Relaxed surfaces of Zr4Ta2C5 (C2/m)

Miller indices refer to the conventional cell with roughly a = 5.7 Å, b = 9.7 Å, c = 5.6 Å, beta = 111.0°. A slab's termination, or an adsorbate's site, needn't be the most stable one. Unless it was free, the lattice is the bulk crystal's, which may come from another functional.

A (131) slab (25 C, 10 Ta and 20 Zr atoms), relaxed in PBEsol:
55
Lattice="7.2047 0 0 2.9884 8.8225 0 0 0 24.2176" pbc="T T F"
Zr 5.133 0.727 7.543
C 5.73 2.975 7.546
C 1.583 4.399 7.515
Zr 6.62 5.117 7.544
C 7.268 7.374 7.549
C 3.137 8.777 7.454
C 2.961 1.461 7.584
Zr 7.938 2.196 7.644
Zr 9.424 6.65 7.615
Ta 3.632 3.458 7.751
Ta 5.274 8.284 7.758
C 3.715 3.636 9.793
Zr 1.529 4.423 9.82
C 6.569 5.144 9.783
C 9.413 6.635 9.829
Ta 7.281 7.179 9.844
C 5.205 8.096 9.813
Zr 3.008 8.812 9.814
Zr 2.847 1.508 9.934
C 7.925 2.222 9.882
Ta 5.905 3.098 9.859
Zr 4.359 5.887 9.896
C 7.344 7.337 12.023
C 0 0 12.109
Ta 7.885 2.043 12.117
C 5.821 2.932 12.065
Zr 3.691 3.644 12.085
Zr 6.502 5.178 12.133
Ta 2.308 6.78 12.101
Zr 5.185 8.088 12.057
Zr 5.008 0.735 12.161
C 2.849 1.485 12.194
C 4.372 5.891 12.152
Zr 5.834 2.936 14.321
C 2.269 6.6 14.336
Zr 7.347 7.314 14.283
Zr 7.185 0.011 14.403
C 4.988 0.727 14.404
Ta 2.912 1.643 14.374
C 0.78 2.188 14.388
C 3.624 3.678 14.435
Zr 8.664 4.399 14.398
C 6.479 5.186 14.425
Ta 4.288 5.724 14.359
Ta 4.919 0.538 16.459
Ta 6.562 5.364 16.466
Zr 0.769 2.172 16.603
Zr 2.256 6.626 16.574
C 7.233 7.361 16.633
C 2.925 1.449 16.668
Zr 3.573 3.705 16.673
C 8.61 4.424 16.702
C 4.463 5.847 16.672
Zr 5.06 8.095 16.675
C 7.056 0.046 16.763

A (10-1) slab (25 C, 10 Ta and 20 Zr atoms), relaxed in PBEsol:
55
Lattice="6.4162 0 0 0 9.6766 0 0 0 24.6963" pbc="T T F"
C 1.603 1.522 7.641
C 1.603 8.155 7.641
C 4.805 1.534 7.662
Zr 6.379 3.109 7.735
C 4.816 4.838 7.747
Zr 6.379 6.568 7.735
C 4.805 8.142 7.662
Ta 3.19 0 7.816
Zr 3.236 3.099 7.755
Zr 3.236 6.577 7.755
Ta 0.007 0 7.948
Ta 4.816 4.838 9.848
Zr 1.6 1.671 10.029
C 0.001 3.281 9.994
C 3.209 3.298 9.99
C 0.001 6.395 9.994
C 3.209 6.378 9.99
Zr 1.6 8.006 10.029
C 0.002 0 10.063
Zr 4.822 1.679 10.058
Zr 4.822 7.998 10.058
Ta 1.598 4.838 10.185
Ta 0.01 0 12.155
C 4.82 1.54 12.348
C 1.612 1.577 12.348
Zr 3.208 3.156 12.337
C 1.612 4.838 12.348
Zr 3.208 6.521 12.337
C 1.612 8.1 12.348
C 4.82 8.137 12.348
Zr 0.017 3.156 12.359
Zr 0.017 6.521 12.359
Ta 3.214 0 12.541
Ta 1.627 4.838 14.511
C 3.222 0 14.633
Zr 4.819 1.679 14.638
Zr 4.819 7.998 14.638
Zr 1.625 1.671 14.667
C 0.015 3.298 14.707
C 3.224 3.281 14.702
C 0.015 6.378 14.707
C 3.224 6.395 14.702
Zr 1.625 8.006 14.667
Ta 4.825 4.838 14.848
Ta 3.218 0 16.748
Ta 0.035 0 16.881
Zr 6.405 3.099 16.942
C 4.825 4.838 16.95
Zr 6.405 6.577 16.942
C 4.836 1.534 17.034
Zr 3.262 3.109 16.962
Zr 3.262 6.568 16.962
C 4.836 8.142 17.034
C 1.622 1.522 17.056
C 1.622 8.155 17.056

A (021) slab (15 C, 6 Ta and 12 Zr atoms), relaxed in PBEsol:
33
Lattice="5.6649 0 0 0.8201 7.1579 0 0 0 24.988" pbc="T T F"
Zr 2.752 2.437 7.572
C 1.887 0.483 7.892
C 1.05 3.577 8.23
Ta 1.845 5.731 8.314
Zr 5.763 1.483 8.743
C 5.717 6.543 8.937
Zr 4.826 4.443 9.249
C 3.798 2.373 9.489
Ta 3.119 0.268 9.721
C 2.842 5.502 10.094
Zr 1.942 3.419 10.417
Zr 0.898 6.366 11.12
C 5.669 4.325 11.348
Ta 4.606 2.376 11.645
C 3.831 0.291 11.822
Zr 3.732 5.379 12.156
C 2.832 3.27 12.494
Zr 1.933 1.162 12.832
C 1.833 6.25 13.166
Ta 1.059 4.165 13.343
C 5.661 2.216 13.64
Zr 4.767 0.175 13.868
Zr 3.723 3.122 14.571
C 2.823 1.039 14.894
Ta 2.546 6.273 15.267
C 1.867 4.168 15.499
Zr 0.839 2.098 15.739
C 6.433 7.156 16.051
Zr 5.567 5.057 16.245
Ta 3.82 0.81 16.674
C 4.615 2.964 16.758
C 3.778 6.058 17.096
Zr 2.913 4.104 17.416

A (11-1) slab (30 C, 12 Ta and 24 Zr atoms), relaxed in PBEsol:
66
Lattice="5.6064 0 0 -1.9158 12.2902 0 0 0 27.5898" pbc="T T F"
C 5.46 0.069 7.682
Zr 4.578 1.932 8.261
Zr -0.111 5.09 8.347
Zr 0.801 8.117 8.316
Zr 1.789 11.252 8.285
C 2.806 0.877 8.941
C 3.695 3.988 8.914
C -1.001 7 8.909
C -0.072 10 8.894
Ta -1.035 12.032 9.334
Ta 2.778 5.873 9.547
Ta 2.006 2.772 9.787
Ta 3.826 8.897 9.777
C 0.086 1.658 10.238
C 1.019 4.734 10.236
C 1.911 7.805 10.244
C 2.862 10.88 10.224
Zr 3.885 0.54 11.012
Zr 4.781 3.605 10.976
Zr 0.112 6.682 11.012
Zr 1.01 9.75 10.968
C 2.865 2.504 11.7
C -0.901 8.658 11.703
Zr 0.958 1.419 12.444
Zr 1.863 4.477 12.414
Zr 2.795 7.562 12.439
Zr 3.702 10.617 12.403
C 4.703 0.292 13.137
C 0.038 3.351 13.121
C 0.935 6.439 13.147
C 1.879 9.506 13.112
Ta 3.756 2.259 13.632
Ta -0.019 8.398 13.622
Ta -0.763 5.27 13.968
Ta 1.069 11.409 13.958
C 3.89 7.229 14.443
C 2.037 1.086 14.453
C 2.945 4.162 14.478
C -0.82 10.317 14.468
Zr -1.74 12.249 15.146
Zr 1.123 3.051 15.187
Zr 2.03 6.106 15.151
Zr 2.962 9.191 15.176
C 0.119 5.01 15.887
C 1.96 11.164 15.89
Zr 2.856 0.838 16.578
Zr 3.815 3.918 16.622
Zr -0.893 6.986 16.578
Zr 0.044 10.063 16.613
C 2.914 5.863 17.346
C 1.963 2.788 17.366
C 3.806 8.934 17.354
C -0.868 12.01 17.352
Ta 0.999 4.772 17.813
Ta 2.819 10.896 17.803
Ta 2.047 7.795 18.043
Ta 0.253 1.636 18.256
C 3.935 0.501 18.648
C 4.896 3.668 18.696
C 0.219 6.668 18.681
C 1.13 9.68 18.676
Zr -0.671 8.578 19.243
Zr 3.036 2.416 19.304
Zr 4.024 5.551 19.274
Zr 0.247 11.736 19.329
C 1.281 1.309 19.908

A (110) slab (15 C, 6 Ta and 12 Zr atoms), relaxed in PBEsol:
33
Lattice="5.6064 0 0 -1.0167 5.5536 0 0 0 28.1958" pbc="T T F"
Zr 0.08 4.812 7.6
C 2.897 0.449 7.962
Ta 4.655 1.684 8.534
C 0.781 3.078 8.64
Zr 2.685 4.285 9.119
C 0.025 0.023 9.414
Zr 1.873 1.32 9.742
C 3.796 2.527 10.188
Ta -0.101 3.974 10.569
C 1.761 5.048 11.036
Zr 4.609 0.732 11.413
Zr 2.846 3.27 12.142
C 4.673 4.542 12.527
Ta 1.977 0.099 13.033
C 3.675 1.493 13.364
Zr -0.062 2.746 13.77
C 1.845 4.025 14.098
Zr 3.753 5.304 14.426
C 1.032 1.003 14.831
Ta 2.73 2.397 15.163
C 4.624 3.508 15.669
Zr 0.844 4.78 16.054
Zr 0.098 1.764 16.783
C 1.929 3.002 17.16
Ta 3.792 4.076 17.626
C -0.106 5.523 18.008
Zr 2.834 1.176 18.454
C 4.683 2.473 18.782
Zr 1.006 3.765 19.077
C 2.91 4.972 19.556
Ta 0.052 0.812 19.662
C 1.81 2.047 20.234
Zr 3.611 3.238 20.596

A (13-1) slab (20 C, 8 Ta and 16 Zr atoms), relaxed in PBEsol:
44
Lattice="6.4162 0 0 1.579 8.4979 0 0 0 25.5054" pbc="T T F"
Zr 3.253 3.912 7.638
Zr 6.371 3.89 7.645
Ta 4.806 1.12 7.77
C 6.349 1.979 8.736
C 3.286 2.002 8.778
C 1.606 4.828 8.768
C 4.792 4.847 8.805
C 6.395 7.812 8.761
Ta 6.419 5.989 9.879
Zr 1.614 2.834 10.066
Zr 3.239 0.145 10.178
Zr 6.393 0.173 10.153
Zr 4.843 2.948 10.214
Ta 3.173 5.55 10.217
C 1.579 6.624 11.327
C 4.813 6.607 11.307
C 3.171 3.847 11.449
C 1.611 1.03 11.491
C 4.806 1.016 11.484
Ta 3.183 2.064 12.656
Zr 3.186 7.542 12.662
Zr 6.412 7.502 12.664
Ta 6.425 1.765 12.849
Zr 1.585 4.785 12.843
Zr 4.774 4.824 12.841
C 1.581 2.799 14.015
C 4.801 2.813 14.021
C 1.599 8.48 14.057
C 3.192 5.703 14.178
C 6.374 5.719 14.198
Zr 4.765 0.881 15.291
Zr 6.369 3.684 15.327
Ta 1.597 6.777 15.288
Zr 1.577 0.994 15.44
Zr 3.214 3.656 15.352
Ta 4.768 6.337 15.627
C 6.321 1.827 16.727
C 4.792 4.515 16.745
C 3.165 7.499 16.737
C 6.395 7.48 16.7
C 3.259 1.849 16.769
Ta 4.802 2.709 17.736
Zr 4.816 8.436 17.86
Zr 7.933 8.415 17.867

A (11-1) slab (15 C, 6 Ta and 12 Zr atoms), relaxed in PBEsol with the first 11 atoms held:
33
Lattice="5.6064 0 0 1.8453 6.1451 0 0 0 26.8752" pbc="T T F"
Zr 4.601 1.967 11.697
Zr 5.545 5.053 11.731
C 2.776 0.85 12.404
C 3.676 3.929 12.416
Ta 2.738 5.893 12.908
Ta 1.97 2.76 13.252
C 6.638 4.724 13.745
C 5.692 1.658 13.756
Zr 4.769 3.6 14.429
Zr 3.868 0.541 14.464
C 2.862 2.508 15.179
Zr 2.653 2.562 7.627
Zr 3.561 5.611 7.6
C 0.822 1.422 8.174
C 1.757 4.491 8.192
Ta 5.537 3.36 8.825
Ta 4.732 0.256 9.054
C 3.763 2.224 9.526
C 4.665 5.297 9.53
Zr 1.912 1.098 10.265
Zr 2.86 4.173 10.284
C 5.605 0.001 10.992
Zr 0.944 1.417 15.917
Zr 1.849 4.475 15.857
C 5.651 3.358 16.637
C 4.711 0.283 16.651
Ta 3.718 2.257 17.083
Ta 4.867 5.268 17.54
C 2.037 1.111 17.94
C 2.937 4.146 17.932
Zr 1.171 3.086 18.614
Zr 2.049 6.044 18.59
C 5.891 4.959 19.195

A (12-1) slab (35 C, 14 Ta and 28 Zr atoms), relaxed in PBEsol with the first 32 atoms held:
77
Lattice="6.4162 0 0 -0.0334 13.4314 0 0 0 27.7861" pbc="T T F"
Ta 6.401 1.483 11.514
Zr 1.561 12.229 11.87
Zr 4.788 12.202 11.898
C 3.191 5.593 11.973
C 6.399 5.612 11.991
C 1.596 2.719 12.439
C 4.804 2.738 12.458
Zr 3.173 9.56 12.533
Zr -0.016 9.533 12.561
Ta 1.594 6.848 12.917
C 0 0 13.054
Ta 4.789 6.583 13.192
Zr 6.398 3.898 13.548
Zr 3.209 3.871 13.575
C 1.579 10.693 13.651
C 4.787 10.712 13.669
C -0.017 7.82 14.117
C 3.191 7.839 14.135
Zr 1.594 1.229 14.211
Zr 4.822 1.203 14.239
Ta -0.019 11.949 14.594
C 4.804 5.101 14.732
Ta 3.177 11.684 14.869
Zr 4.786 8.999 15.225
C 0 2.363 15.328
C 3.208 2.382 15.347
Zr 1.597 8.972 15.253
C 1.579 12.94 15.813
C 4.787 12.92 15.795
Zr 3.209 6.303 15.916
Zr 6.398 6.33 15.889
Ta 4.819 3.618 16.272
Zr 1.644 7.694 7.653
Zr 4.764 7.674 7.663
Ta 3.19 4.972 8.33
C -0.015 8.842 8.586
C 3.197 8.881 8.6
C 1.675 6.033 9.142
C 4.744 5.99 9.104
Zr 3.179 12.766 9.286
Zr 6.36 12.79 9.27
C 3.189 3.391 9.668
Ta 4.799 9.986 9.652
Ta 1.562 9.817 9.83
Zr 0.009 7.1 10.236
C 1.581 0.502 10.252
C 4.812 0.486 10.267
Zr 3.246 7.249 10.353
C 3.182 11.097 10.737
C 6.38 11.105 10.753
Zr 1.615 4.482 10.884
Zr 4.775 4.495 10.856
Ta 3.19 1.826 11.118
C 1.569 8.344 11.395
C 3.208 10.186 16.399
Ta 1.613 3.272 16.669
Zr 0.027 0.611 16.926
Zr 3.187 0.624 16.899
C 4.807 7.433 17.045
C 1.586 7.449 17.068
Zr 1.54 11.305 17.437
C -0.006 4.587 17.498
C 3.214 4.572 17.492
Zr 4.767 11.446 17.547
Ta 3.209 8.749 17.949
C 1.613 1.71 18.115
Ta 6.39 8.392 18.308
Zr 1.547 5.748 18.544
Zr 4.87 5.705 18.565
C 3.097 12.52 18.647
C 0.034 12.546 18.684
C 1.602 9.724 19.177
C 4.768 9.763 19.195
Ta 1.61 0.149 19.458
C 6.394 6.859 19.552
Zr 0.017 10.879 20.131
Zr 3.131 10.876 20.141

A (15-2) slab (35 C, 14 Ta and 28 Zr atoms), relaxed in PBEsol:
77
Lattice="8.6434 0 0 2.0032 10.5179 0 0 0 27.3197" pbc="T T F"
Zr 3.873 2.294 7.658
Ta 0.828 3.295 8.01
Zr 3.264 5.273 8.388
C 5.012 0.68 8.518
C 1.958 1.696 8.578
C 7.699 2.744 8.895
C 4.485 3.725 9.2
Zr 2.594 8.409 9.185
C 1.4 4.645 9.398
Ta 8.071 9.646 9.539
Zr 3.146 0.026 9.595
Zr 8.818 1.02 9.871
Ta 5.905 2.173 9.909
C 3.818 6.732 9.943
C 9.38 7.908 10.119
Zr 2.611 2.966 10.456
C 6.387 8.862 10.464
Zr 8.226 4.027 10.693
C 3.306 9.743 10.748
C 6.802 0.394 10.979
Ta 4.855 5.031 10.983
Zr 1.884 6.08 11.095
Zr 7.622 7.207 11.423
Ta 4.652 8.161 11.496
C 0.716 2.358 11.615
C 6.219 3.412 11.706
Zr 10.031 9.191 11.939
C 3.174 4.422 12.096
Zr 6.987 10.193 12.313
C 8.776 5.431 12.379
Ta 1.744 0.598 12.545
C 5.635 6.447 12.514
Zr 7.399 1.715 12.689
Zr 4.439 2.741 13.097
Ta 1.442 3.784 13.196
C 8.181 8.492 13.165
C 5.027 9.48 13.298
Zr 6.834 4.781 13.435
C 0 0 13.66
Zr 3.813 5.737 13.885
C 5.619 1.038 14.021
Ta 9.204 6.734 14.124
C 2.466 2.026 14.155
Zr 6.208 7.777 14.222
Zr 3.247 8.803 14.631
C 5.011 4.07 14.806
Ta 8.902 9.92 14.774
C 1.871 5.087 14.94
Zr 3.659 0.325 15.007
C 7.472 6.096 15.223
Zr 0.615 1.327 15.38
C 4.428 7.106 15.613
C 9.93 8.16 15.705
Ta 5.995 2.357 15.823
Zr 3.025 3.311 15.897
Zr 8.763 4.438 16.225
Ta 5.791 5.487 16.337
C 3.845 10.124 16.341
C 7.34 0.775 16.572
Zr 2.42 6.491 16.627
C 4.26 1.656 16.856
Zr 8.035 7.552 16.864
C 1.266 2.61 17.201
C 6.828 3.786 17.377
Ta 4.742 8.345 17.41
Zr 1.829 9.498 17.449
Zr 7.5 10.492 17.724
Ta 2.575 0.872 17.78
C 9.247 5.873 17.922
Zr 8.052 2.109 18.135
C 6.161 6.793 18.12
C 2.948 7.774 18.425
C 8.688 8.822 18.741
C 5.634 9.838 18.801
Zr 7.383 5.245 18.932
Ta 9.818 7.223 19.31
Zr 6.774 8.224 19.662

A (13-2) slab (25 C, 10 Ta and 20 Zr atoms), relaxed in PBEsol with the first 22 atoms held:
55
Lattice="7.2047 0 0 2.2819 9.5082 0 0 0 26.4901" pbc="T T F"
C 3.714 4.221 11.187
Ta 5.879 3.802 11.53
Zr 5.002 0.467 11.623
Zr 6.624 6.858 11.721
C 0 0 12.19
C 7.929 3.151 12.155
C 1.557 6.357 12.225
Zr 2.863 2.65 12.658
Ta 3.608 5.706 12.849
Zr 4.485 9.041 12.756
C 5.772 5.287 13.193
C 6.641 8.512 13.298
Ta 8.806 8.093 13.641
Zr 7.929 4.758 13.734
Zr 7.269 1.64 13.832
C 2.202 1.14 14.335
C 2.927 4.291 14.3
C 3.651 7.442 14.265
Zr 5.789 6.941 14.769
Zr 5.129 3.824 14.867
Ta 4.253 0.488 14.96
C 6.417 0.07 15.303
Zr 3.103 7.756 7.641
C 5.164 7.302 8.15
Zr 5.868 0.429 8.632
Ta 7.164 6.804 8.771
C 2.188 6.256 8.908
C 3.057 9.462 9.03
Ta 5.141 8.981 9.533
Zr 4.366 5.786 9.63
Zr 3.728 2.549 9.699
C 6.543 5.252 10.045
C 5.833 2.043 10.097
C 7.276 8.401 10.06
Zr 1.529 4.784 10.594
Zr 2.26 7.86 10.632
Ta 0.67 1.404 10.742
C 2.861 1.031 11.065
C 7.281 3.268 15.448
Ta 2.268 2.906 15.743
Zr 2.971 5.935 15.873
Zr 3.681 9.011 15.879
C 4.274 2.25 16.373
C 5.141 5.41 16.444
C 5.874 8.553 16.435
Zr 8.053 8.012 16.825
Zr 6.381 1.769 16.855
Ta 7.179 4.688 17.132
C 2.157 4.417 17.454
C 3.026 7.545 17.571
Ta 5.266 7.031 17.718
Zr 4.3 3.821 17.894
C 6.343 3.341 18.327
C 7.262 6.574 18.328
Zr 2.081 6.072 18.86
